Relaxed structures: Cmcm ZrSi2(021) on I4/mcm Cr5B3(101)

3 cells of ZrSi2(021) on 3 of Cr5B3(101), with [31-2] along [1-3-1]; the film is strained by +1.6% and −1.9% in the plane and −0.1% along its normal. The learned potential PET-MAD placed the film on the substrate, for up to three pairs of terminations. DFT then relaxed up to 6 Å on each side of the interface, with the rest of the substrate held and the rest of the film rigid, and the same atoms of each slab alone.

The interface (45 B, 75 Cr, 48 Si and 24 Zr atoms), relaxed in r2SCAN+rVV10:
192
Lattice="8.1065 5.6114 0 -8.1065 5.6114 0 0 0 38.4" pbc="T T F"
Cr 1 1.423 7.074
Cr -1.702 7.034 7.074
Cr 3.702 7.034 7.074
B -2.696 2.552 7.413
B 2.708 2.552 7.413
B 0.006 8.163 7.413
Cr -4.35 3.882 7.668
Cr 1.055 3.882 7.668
Cr -1.648 9.494 7.668
B -3.306 5.748 7.792
B 2.098 5.748 7.792
B 7.502 5.748 7.792
Cr -1.808 4.319 8.289
Cr 3.596 4.319 8.289
Cr -5.401 6.105 8.257
Cr 0.003 6.105 8.257
Cr 5.408 6.105 8.257
Cr 0.894 9.931 8.289
Cr -0.9 2.149 8.524
Cr -3.603 7.761 8.524
Cr 1.802 7.761 8.524
B 0.652 0.722 8.954
B -2.05 6.333 8.954
B 3.354 6.333 8.954
Cr -3.665 2.607 9.333
Cr 1.739 2.607 9.333
Cr -0.963 8.218 9.333
B -5.428 3.925 9.564
B -0.024 3.925 9.564
B 5.381 3.925 9.564
Cr -3.621 5.234 9.899
Cr 1.784 5.234 9.899
Cr 7.188 5.234 9.899
B -4.777 7.018 10.182
B 0.628 7.018 10.182
B 6.032 7.018 10.182
Cr -6.327 5.626 10.616
Cr -0.923 5.626 10.616
Cr 4.481 5.625 10.616
Cr -0.008 1.718 10.766
Cr -2.711 7.329 10.766
Cr 2.694 7.329 10.766
Cr -1.781 3.427 10.88
Cr 3.623 3.427 10.88
Cr 0.921 9.038 10.88
B 2.063 2.018 11.329
B -0.639 7.629 11.329
B 4.766 7.629 11.329
Cr -4.482 3.845 11.625
Cr 0.922 3.845 11.625
Cr -1.78 9.456 11.625
B -2.696 5.173 11.932
B 2.708 5.173 11.932
B 0.006 10.785 11.932
Cr -4.478 6.504 12.256
Cr 0.926 6.504 12.256
Cr 6.331 6.504 12.256
B -0.638 2.702 12.561
B -3.34 8.313 12.561
B 2.064 8.313 12.561
Cr 0.926 1.302 13.001
Cr -1.776 6.913 13.001
Cr 3.629 6.913 13.001
Cr -2.702 3.009 13.12
Cr 2.702 3.009 13.12
Cr 0 8.62 13.12
Cr -0.925 4.716 13.237
Cr -6.329 4.714 13.253
Cr 4.476 4.709 13.252
B -4.767 3.323 13.688
B 0.643 3.319 13.669
B -2.066 8.919 13.682
Cr -3.63 5.116 14.008
Cr 1.79 5.116 13.99
Cr 7.19 5.098 13.99
B -5.41 6.461 14.314
B 0.002 6.457 14.304
B 5.397 6.466 14.275
Cr -0.926 2.205 14.605
Cr -3.638 7.806 14.634
Cr 1.789 7.808 14.631
B -2.066 4.002 14.953
B 3.331 3.988 14.964
B 0.645 9.58 14.961
Cr -3.613 2.6 15.352
Cr 1.761 2.586 15.351
Cr -0.938 8.191 15.365
Cr -5.4 4.289 15.541
Cr 0.006 4.32 15.46
Cr 5.388 4.282 15.491
Cr -7.171 5.975 15.613
Cr -1.789 6.019 15.606
Cr 3.63 6.014 15.616
B -3.324 4.637 16.102
B 2.099 4.625 16.094
B -0.62 10.175 16.07
Cr 0.975 6.41 16.327
Cr 6.353 6.364 16.258
Cr -4.496 6.423 16.393
B -0.052 2.149 16.585
B -2.728 7.749 16.692
B 2.744 7.78 16.674
Cr -1.799 3.521 17.031
Cr 3.589 3.506 17.028
Cr 0.916 9.049 17.039
B -0.638 5.312 17.246
B -6.101 5.242 17.431
B 4.722 5.311 17.355
Cr 0.86 3.897 17.599
Cr -4.444 3.94 17.71
Cr 4.65 7.376 17.747
Cr -1.919 9.511 17.682
Cr 1.669 1.696 17.798
Cr 8.058 5.625 17.875
Cr -0.867 7.29 17.859
Cr -2.716 5.754 17.956
Cr 2.762 5.82 17.964
B 6.084 5.967 18.219
B 0.788 5.919 18.348
B -4.9 5.993 18.377
Si -0.653 2.093 18.721
Si -0.255 9.231 19.228
Si -0.797 5.303 19.295
Si 4.104 3.687 19.39
Si 3.843 7.391 19.843
Si -3.955 5.553 20.014
Zr -6.637 5.592 20.228
Zr 1.364 3.716 20.251
Zr 1.252 7.307 20.29
Zr -2.258 3.545 20.483
Zr 6.029 5.541 20.497
Zr -2.098 7.498 20.558
Si 3.274 5.442 21.15
Si -4.83 7.542 21.175
Si -4.956 3.63 21.255
Si -0.204 1.816 21.375
Si -0.177 5.502 21.596
Si -0.1 9.298 21.58
Si -2.284 1.773 22.515
Si -2.35 5.512 22.485
Si -2.319 9.307 22.502
Si 2.429 3.659 22.87
Si -5.684 5.565 22.902
Si 2.404 7.376 22.905
Zr -0.272 3.64 23.52
Zr 7.85 5.557 23.516
Zr -0.277 7.402 23.545
Zr -3.792 3.647 23.808
Zr 4.329 5.532 23.815
Zr -3.77 7.42 23.807
Si 1.62 1.792 24.496
Si 1.62 5.533 24.496
Si 1.62 9.274 24.496
Si -1.734 1.794 24.844
Si -1.734 5.534 24.844
Si -1.734 9.275 24.844
Si 4.19 3.662 25.79
Si -3.917 5.532 25.79
Si 4.19 7.403 25.79
Si 0.836 3.663 26.135
Si -7.271 5.534 26.135
Si 0.836 7.404 26.135
Zr -1.861 3.662 26.799
Zr 6.245 5.532 26.799
Zr -1.861 7.402 26.799
Zr 2.717 5.533 27.069
Zr -5.39 7.403 27.069
Zr 2.717 9.274 27.069
Si 0.035 1.791 27.733
Si 0.035 5.532 27.733
Si 0.035 9.273 27.733
Si 4.815 3.662 28.161
Si -3.292 5.533 28.161
Si 4.815 7.403 28.161
Si 2.616 3.663 29.07
Si -5.49 5.533 29.07
Si 2.616 7.404 29.07
Si -0.826 3.662 29.461
Si 7.28 5.532 29.461
Si -0.827 7.403 29.461
Zr -3.549 3.659 30.152
Zr 4.557 5.53 30.152
Zr -3.549 7.4 30.152
Zr 1.094 1.792 30.338
Zr 1.094 5.533 30.338
Zr 1.094 9.274 30.338
Si -1.533 1.79 30.909
Si -1.533 5.531 30.909
Si -1.533 9.272 30.909
Si 2.819 3.662 31.396
Si -5.287 5.533 31.396
Si 2.819 7.403 31.396

The strained slab of Cmcm ZrSi2(021) alone (48 Si and 24 Zr atoms), relaxed in r2SCAN+rVV10:
72
Lattice="8.1065 5.6114 0 -8.1065 5.6114 0 0 0 25.6" pbc="T T F"
Si -0.429 1.743 6.717
Si -0.429 5.484 6.717
Si -0.429 9.225 6.717
Si 3.951 3.613 7.141
Si -4.155 5.484 7.141
Si 3.951 7.354 7.141
Zr 1.324 3.613 7.793
Zr -6.782 5.484 7.793
Zr 1.324 7.354 7.793
Zr -2.114 3.613 7.981
Zr 5.993 5.484 7.981
Zr -2.114 7.354 7.981
Si -4.852 3.613 8.633
Si 3.254 5.484 8.633
Si -4.852 7.354 8.633
Si -0.222 1.743 9.041
Si -0.222 5.484 9.041
Si -0.222 9.225 9.041
Si -2.41 1.743 9.951
Si -2.41 5.484 9.951
Si -2.41 9.225 9.951
Si 2.4 3.613 10.362
Si -5.707 5.484 10.362
Si 2.4 7.354 10.362
Zr -0.296 3.614 11.021
Zr 7.81 5.484 11.021
Zr -0.296 7.355 11.021
Zr -3.812 3.613 11.323
Zr 4.294 5.484 11.323
Zr -3.812 7.354 11.323
Si 1.59 1.742 11.982
Si 1.59 5.483 11.982
Si 1.59 9.224 11.982
Si -1.764 1.744 12.33
Si -1.764 5.485 12.33
Si -1.764 9.226 12.33
Si 4.16 3.612 13.276
Si -3.946 5.483 13.276
Si 4.16 7.353 13.276
Si 0.806 3.614 13.621
Si -7.3 5.484 13.621
Si 0.806 7.355 13.621
Zr -1.891 3.612 14.285
Zr 6.216 5.482 14.285
Zr -1.891 7.353 14.285
Zr 2.687 5.483 14.555
Zr -5.419 7.354 14.555
Zr 2.687 9.224 14.555
Si 0.005 1.742 15.219
Si 0.005 5.483 15.219
Si 0.005 9.224 15.219
Si 4.785 3.613 15.647
Si -3.322 5.483 15.647
Si 4.785 7.354 15.647
Si 2.586 3.613 16.556
Si -5.52 5.484 16.556
Si 2.586 7.354 16.556
Si -0.856 3.612 16.947
Si 7.25 5.483 16.947
Si -0.856 7.353 16.947
Zr -3.579 3.61 17.638
Zr 4.528 5.48 17.638
Zr -3.579 7.351 17.638
Zr 1.064 1.742 17.823
Zr 1.064 5.483 17.823
Zr 1.064 9.224 17.823
Si -1.563 1.741 18.395
Si -1.563 5.482 18.395
Si -1.563 9.223 18.395
Si 2.79 3.613 18.882
Si -5.317 5.483 18.882
Si 2.79 7.354 18.882

The interface (45 B, 75 Cr, 48 Si and 24 Zr atoms), relaxed in r2SCAN+rVV10:
192
Lattice="8.1065 5.6114 0 -8.1065 5.6114 0 0 0 38.4" pbc="T T F"
Cr -3.66 2.648 7.114
Cr 1.744 2.648 7.114
Cr -0.958 8.259 7.114
B -4.759 4.439 7.204
B 0.645 4.439 7.204
B 6.05 4.439 7.204
Cr -0.822 2.998 7.816
Cr -2.75 4.586 7.811
Cr 2.654 4.586 7.811
Cr -3.524 8.609 7.816
Cr 1.88 8.609 7.816
Cr -0.048 10.197 7.811
Cr -4.45 6.455 7.995
Cr 0.954 6.455 7.995
Cr 6.358 6.455 7.995
B -6.081 5.104 8.088
B -0.676 5.104 8.088
B 4.728 5.104 8.088
Cr 0.922 1.318 8.625
Cr -1.78 6.929 8.625
Cr 3.624 6.929 8.625
B -2.674 2.587 8.995
B 2.731 2.587 8.995
B 0.028 8.198 8.995
Cr -4.482 3.935 9.302
Cr 0.922 3.935 9.302
Cr -1.78 9.547 9.302
B -3.316 5.728 9.571
B 2.088 5.728 9.571
B 7.492 5.728 9.571
Cr -1.744 4.347 9.981
Cr 3.66 4.347 9.981
Cr 0.958 9.958 9.981
Cr -5.4 6.028 10.095
Cr 0.004 6.028 10.095
Cr 5.409 6.028 10.095
Cr -0.914 2.138 10.269
Cr -3.616 7.749 10.269
Cr 1.789 7.749 10.269
B 0.648 0.727 10.678
B -2.054 6.338 10.678
B 3.35 6.338 10.678
Cr -3.626 2.539 10.995
Cr 1.778 2.539 10.995
Cr -0.924 8.151 10.995
B -5.403 3.88 11.314
B 0.001 3.88 11.314
B 5.405 3.88 11.314
Cr -3.623 5.211 11.631
Cr 1.782 5.211 11.631
Cr 7.186 5.211 11.631
B -4.766 7.012 11.932
B 0.638 7.012 11.932
B 6.042 7.012 11.932
Cr -6.331 5.612 12.372
Cr -0.926 5.612 12.372
Cr 4.478 5.612 12.372
Cr 0 1.708 12.491
Cr -2.702 7.319 12.491
Cr 2.702 7.319 12.491
Cr -1.776 3.415 12.61
Cr 3.629 3.415 12.61
Cr 0.926 9.027 12.61
B 2.064 2.015 13.05
B -0.638 7.626 13.05
B 4.766 7.626 13.05
Cr -4.477 3.826 13.358
Cr 0.929 3.829 13.362
Cr -1.767 9.436 13.361
B -2.697 5.162 13.69
B 2.721 5.166 13.679
B 0.005 10.778 13.675
Cr -4.479 6.496 13.976
Cr 0.922 6.499 14.006
Cr 6.32 6.504 14.002
B -0.636 2.712 14.29
B -3.329 8.315 14.28
B 2.069 8.3 14.295
Cr 0.915 1.311 14.712
Cr -1.771 6.905 14.75
Cr 3.633 6.919 14.751
Cr -2.697 3.039 14.86
Cr 2.709 3.02 14.853
Cr 0.004 8.593 14.877
Cr -6.333 4.688 14.979
Cr -0.939 4.714 15.038
Cr 4.502 4.709 15.002
B -4.773 3.337 15.42
B 0.631 3.334 15.422
B -2.059 8.911 15.433
Cr -3.621 5.125 15.747
Cr 1.801 5.106 15.709
Cr 7.165 5.075 15.717
B -5.406 6.454 15.987
B -0.02 6.428 16.096
B 5.415 6.44 16.095
Cr -0.952 2.208 16.32
Cr -3.638 7.799 16.284
Cr 1.794 7.773 16.359
B 3.438 3.991 16.727
B 0.669 9.577 16.718
B -2.059 4.015 16.854
Cr -3.612 2.645 17.032
Cr 1.823 2.622 17.026
Cr -7.287 6.03 17.059
Cr -0.929 8.207 17.161
Cr -5.409 4.277 17.29
Cr 0.005 4.305 17.293
Cr 5.484 4.259 17.319
Cr -1.883 6.046 17.402
Cr 3.693 5.993 17.422
B 2.197 4.578 17.708
B -0.586 10.237 17.769
B -3.37 4.61 17.884
Cr -4.619 6.346 17.983
Cr 1.095 6.327 17.973
B 0 2.162 18.123
Cr 6.399 6.415 18.143
B -2.943 7.836 18.197
B 2.848 7.773 18.355
Si 1.011 8.569 18.757
Si 1.395 0.977 19.159
Si 1.171 4.21 19.326
Si -3.321 2.395 19.398
Si 4.692 4.621 19.497
Si -3.07 6.229 19.646
Zr -0.528 6.282 20.225
Zr -0.662 10.101 20.225
Zr -0.626 2.54 20.393
Zr -5.199 4.41 20.356
Zr 3.03 2.566 20.508
Zr 2.781 6.309 20.474
Si 5.558 6.297 21.101
Si -2.499 4.371 21.163
Si -2.418 8.171 21.214
Si 0.914 8.227 21.406
Si 0.911 0.666 21.481
Si 0.869 4.41 21.62
Si -5.023 6.282 22.43
Si 3.039 8.19 22.43
Si 3.075 4.435 22.475
Si 6.411 4.441 22.834
Si -1.676 6.307 22.813
Si -1.717 2.544 22.883
Zr 1.005 2.531 23.508
Zr 1.006 6.323 23.497
Zr 1.005 10.031 23.482
Zr -3.588 4.42 23.76
Zr 4.5 6.303 23.773
Zr -3.581 8.162 23.771
Si -0.882 0.682 24.454
Si -0.882 4.423 24.454
Si -0.882 8.164 24.454
Si 2.472 4.425 24.802
Si -5.634 6.295 24.802
Si 2.472 8.165 24.802
Si -3.452 2.552 25.748
Si 4.655 4.422 25.748
Si -3.452 6.293 25.748
Si -0.098 2.553 26.093
Si -0.098 6.294 26.093
Si -0.098 10.035 26.093
Zr 2.599 2.551 26.757
Zr -5.507 4.422 26.757
Zr 2.599 6.293 26.757
Zr -1.979 4.423 27.027
Zr 6.128 6.293 27.027
Zr -1.979 8.164 27.027
Si 0.703 0.681 27.691
Si 0.703 4.422 27.691
Si 0.703 8.163 27.691
Si 4.03 4.423 28.119
Si -4.076 6.293 28.119
Si 4.03 8.164 28.119
Si -1.878 2.553 29.028
Si 6.229 4.423 29.028
Si -1.878 6.294 29.028
Si 1.565 2.552 29.419
Si 1.565 6.293 29.419
Si 1.565 10.034 29.419
Zr -3.819 4.42 30.11
Zr 4.287 6.29 30.11
Zr -3.819 8.161 30.11
Zr -0.356 0.682 30.296
Zr -0.356 4.423 30.296
Zr -0.356 8.164 30.296
Si 2.271 4.421 30.867
Si -5.835 6.292 30.867
Si 2.271 8.162 30.867
Si -2.081 2.552 31.354
Si 6.025 4.423 31.354
Si -2.081 6.293 31.354

The interface (45 B, 75 Cr, 48 Si and 24 Zr atoms), relaxed in r2SCAN+rVV10:
192
Lattice="8.1065 5.6114 0 -8.1065 5.6114 0 0 0 38.4" pbc="T T F"
B -2.597 2.636 7.071
B 2.807 2.636 7.071
B 0.105 8.248 7.071
Cr -4.307 3.908 7.234
Cr 1.097 3.908 7.234
Cr -1.605 9.519 7.234
B -3.322 5.729 7.413
B 2.083 5.729 7.413
B 7.487 5.729 7.413
Cr -1.805 4.357 7.918
Cr 3.599 4.357 7.918
Cr -5.345 6.052 7.883
Cr 0.06 6.052 7.883
Cr 5.464 6.052 7.883
Cr 0.897 9.968 7.918
Cr -0.966 2.131 8.174
Cr -3.668 7.743 8.174
Cr 1.736 7.743 8.174
B 0.666 0.782 8.342
B -2.036 6.394 8.342
B 3.368 6.394 8.342
Cr -3.649 2.588 8.858
Cr 1.755 2.588 8.858
Cr -0.947 8.199 8.858
B -5.418 3.92 9.127
B -0.014 3.92 9.127
B 5.39 3.92 9.127
Cr -3.623 5.237 9.486
Cr 1.781 5.237 9.486
Cr 7.186 5.237 9.486
B -4.783 7.01 9.772
B 0.621 7.01 9.772
B 6.026 7.01 9.772
Cr -6.352 5.637 10.168
Cr -0.948 5.637 10.168
Cr 4.457 5.637 10.168
Cr 0.003 1.706 10.319
Cr -2.699 7.317 10.319
Cr 2.705 7.317 10.319
Cr -1.782 3.433 10.45
Cr 3.623 3.433 10.45
Cr 0.921 9.044 10.45
B 2.062 2.021 10.888
B -0.641 7.632 10.888
B 4.764 7.632 10.888
Cr -4.482 3.844 11.183
Cr 0.922 3.844 11.183
Cr -1.78 9.456 11.183
B -2.697 5.176 11.502
B 2.707 5.176 11.502
B 0.005 10.787 11.502
Cr -4.48 6.507 11.827
Cr 0.924 6.507 11.827
Cr 6.328 6.507 11.827
B -0.638 2.702 12.125
B -3.34 8.313 12.125
B 2.064 8.313 12.125
Cr 0.926 1.302 12.566
Cr -1.776 6.913 12.566
Cr 3.629 6.913 12.566
Cr -2.702 3.009 12.684
Cr 2.702 3.009 12.684
Cr 0 8.62 12.684
Cr -6.331 4.716 12.803
Cr -0.926 4.716 12.803
Cr 4.478 4.716 12.803
B -4.774 3.319 13.249
B 0.638 3.312 13.249
B -2.06 8.923 13.246
Cr -3.642 5.122 13.549
Cr 1.772 5.112 13.552
Cr 7.182 5.119 13.563
B -5.411 6.465 13.894
B 0.004 6.465 13.874
B 5.4 6.462 13.868
Cr -0.927 2.186 14.18
Cr -3.623 7.795 14.187
Cr 1.77 7.809 14.192
B -2.073 4 14.477
B 3.341 3.995 14.488
B 0.632 9.614 14.516
Cr -3.635 2.6 14.91
Cr 1.784 2.607 14.94
Cr -0.915 8.209 14.944
Cr 5.414 4.303 15.043
Cr -5.431 4.339 15.066
Cr -0.003 4.306 15.062
Cr -7.178 5.999 15.211
Cr -1.756 6 15.183
Cr 3.621 6.003 15.163
B -3.364 4.627 15.582
B 2.076 4.632 15.615
B -0.623 10.231 15.648
Cr 0.908 6.412 15.926
Cr 6.317 6.379 15.901
Cr -4.507 6.413 15.961
B -0.005 2.131 16.198
B -2.639 7.737 16.202
B 2.685 7.746 16.223
Cr -1.814 3.502 16.519
Cr 3.624 3.467 16.55
Cr 0.922 9.116 16.592
B 4.756 5.267 16.849
B -0.637 5.268 16.977
B -6.087 5.308 17.115
Cr -4.546 3.917 17.177
Cr 0.917 3.875 17.196
Cr -2.672 5.604 17.345
Cr -1.764 9.5 17.301
Cr 2.742 5.654 17.449
Cr 4.489 7.254 17.372
Cr -0.036 0.099 17.497
Cr 1.799 1.766 17.483
Cr -0.829 7.293 17.612
B 0.705 5.835 17.96
B 5.992 5.872 17.99
Cr -1.069 2.1 18.079
B -4.769 5.935 18.111
Cr -3.567 7.781 18.054
Cr 1.84 7.649 18.251
Si -3.008 3.347 18.819
Si 4.496 4.486 18.848
Si 0.15 9.339 18.935
Si -3.212 6.094 19.526
Si 0.53 2.508 19.619
Si 0.244 6.383 19.835
Zr -5.265 4.387 20.195
Zr 3.042 2.488 20.293
Zr 3.023 6.289 20.322
Zr 6.499 6.28 20.416
Zr -1.722 8.112 20.547
Zr -1.519 4.409 20.625
Si 1.167 4.41 21.216
Si 1.074 8.19 21.157
Si -7.027 6.298 21.264
Si -3.567 2.574 21.386
Si 4.539 4.424 21.456
Si -3.816 6.189 21.729
Si -1.491 2.504 22.493
Si -1.526 6.279 22.543
Si -1.443 10.031 22.457
Si 1.889 2.505 22.874
Si -6.245 4.391 22.851
Si 1.891 6.303 22.878
Zr 4.591 6.274 23.523
Zr -3.522 8.165 23.546
Zr -3.533 4.351 23.558
Zr -0.004 0.657 23.824
Zr -0.006 4.399 23.805
Zr -0.028 8.147 23.825
Si 2.696 4.395 24.503
Si -5.41 6.266 24.503
Si 2.696 8.136 24.503
Si -2.056 2.527 24.851
Si 6.05 4.397 24.851
Si -2.056 6.268 24.851
Si 0.126 2.525 25.797
Si 0.126 6.266 25.797
Si 0.126 10.007 25.797
Si 3.48 2.526 26.142
Si -4.627 4.397 26.142
Si 3.48 6.267 26.142
Zr -1.929 4.395 26.806
Zr 6.177 6.265 26.806
Zr -1.929 8.136 26.806
Zr 1.599 4.396 27.076
Zr -6.507 6.266 27.076
Zr 1.599 8.136 27.076
Si 4.281 4.395 27.74
Si -3.826 6.266 27.74
Si 4.281 8.136 27.74
Si -0.499 2.525 28.169
Si -0.499 6.266 28.169
Si -0.499 10.007 28.169
Si 1.7 2.526 29.077
Si 1.7 6.266 29.077
Si 1.7 10.007 29.077
Si -2.964 4.395 29.468
Si 5.142 6.265 29.468
Si -2.964 8.136 29.468
Zr -0.241 0.652 30.16
Zr -0.241 4.393 30.16
Zr -0.241 8.134 30.16
Zr 3.222 4.396 30.345
Zr -4.885 6.266 30.345
Zr 3.222 8.136 30.345
Si -2.258 2.524 30.916
Si 5.849 4.394 30.916
Si -2.258 6.265 30.916
Si 1.497 2.525 31.404
Si 1.497 6.266 31.404
Si 1.497 10.007 31.404
